Relaxed surfaces of Zn2Hf2SiGe (I4mm)

Miller indices refer to the conventional cell with roughly a = 3.8 Å, c = 13.5 Å. A slab's termination, or an adsorbate's site, needn't be the most stable one. Unless it was free, the lattice is the bulk crystal's, which may come from another functional.

A (110) slab with H added as an adsorbate (Ge16HHf32Si16Zn32), relaxed in r2SCAN with the first 52 atoms held:
97
Lattice="10.7976 0 0 0 13.5844 0 0 0 25.7976" pbc="T T F"
Zn 1.471 0.05 6.491
Zn 3.928 0.05 6.491
Zn 6.87 0.05 6.491
Zn 9.327 0.05 6.491
Ge 0 11.704 7.194
Ge 5.399 11.704 7.194
Si 0 1.869 7.384
Si 5.399 1.869 7.384
Ge 2.699 4.885 7.372
Ge 8.098 4.885 7.372
Si 2.699 8.719 7.452
Si 8.098 8.719 7.452
Hf 2.699 11.329 7.744
Hf 8.098 11.329 7.744
Hf 2.699 2.251 7.825
Hf 8.098 2.251 7.825
Hf 0 4.435 7.76
Hf 5.399 4.435 7.76
Hf 0 9.153 7.785
Hf 5.399 9.153 7.785
Zn 1.353 6.815 8.524
Zn 4.046 6.815 8.524
Zn 6.752 6.815 8.524
Zn 9.445 6.815 8.524
Zn 1.315 0.014 9.082
Zn 4.084 0.014 9.082
Zn 6.714 0.014 9.082
Zn 9.483 0.014 9.082
Hf 2.699 4.469 10.22
Hf 8.098 4.469 10.22
Hf 2.699 9.055 10.217
Hf 8.098 9.055 10.217
Ge 0 4.918 10.321
Ge 5.399 4.918 10.321
Si 0 8.626 10.299
Si 5.399 8.626 10.299
Hf 0 11.295 10.3
Hf 5.399 11.295 10.3
Si 2.699 1.819 10.416
Si 8.098 1.819 10.416
Hf 0 2.222 10.361
Hf 5.399 2.222 10.361
Ge 2.699 11.722 10.378
Ge 8.098 11.722 10.378
Zn 1.381 6.805 11.464
Zn 4.018 6.805 11.464
Zn 6.78 6.805 11.464
Zn 9.416 6.805 11.464
Zn 1.381 0.012 11.833
Zn 4.018 0.012 11.833
Zn 6.78 0.012 11.833
Zn 9.416 0.012 11.833
Ge 2.699 4.928 12.939
Ge 8.098 4.93 12.912
Si 2.699 8.612 12.886
Si 8.098 8.621 12.881
Hf 5.404 9.013 12.942
Hf 10.792 9.013 12.942
Si 0.001 1.838 12.994
Si 5.398 1.838 12.994
Hf 0.007 4.502 13
Hf 5.392 4.502 13
Ge -0.001 11.708 12.972
Ge 5.399 11.708 12.972
Hf 2.699 2.253 13.071
Hf 8.098 2.262 13.075
Hf 2.699 11.261 13.089
Hf 8.098 11.274 13.076
Zn 1.317 6.806 14.215
Zn 4.081 6.806 14.215
Zn 6.711 6.808 14.219
Zn 9.486 6.808 14.219
Zn 1.349 0.024 14.776
Zn 4.05 0.024 14.776
Zn 6.754 0.03 14.77
Zn 9.442 0.03 14.77
Hf 0.007 2.365 15.5
Hf 5.392 2.365 15.5
Hf 8.098 4.539 15.538
Hf 2.699 9.051 15.487
Hf 8.098 9.052 15.482
Hf 5.402 11.239 15.532
Hf 10.795 11.239 15.532
Hf 2.699 4.538 15.603
Si 8.098 1.936 15.842
Si 2.699 1.931 15.854
Si 5.415 8.69 15.895
Si 10.782 8.69 15.895
Ge 2.699 11.688 15.925
Ge 8.098 11.686 15.923
Ge 5.431 4.918 16.058
Ge 10.765 4.918 16.058
Zn 1.45 6.874 16.795
Zn 3.949 6.874 16.795
Zn 6.876 6.853 16.813
Zn 9.32 6.853 16.813
H 2.699 5.548 17.356
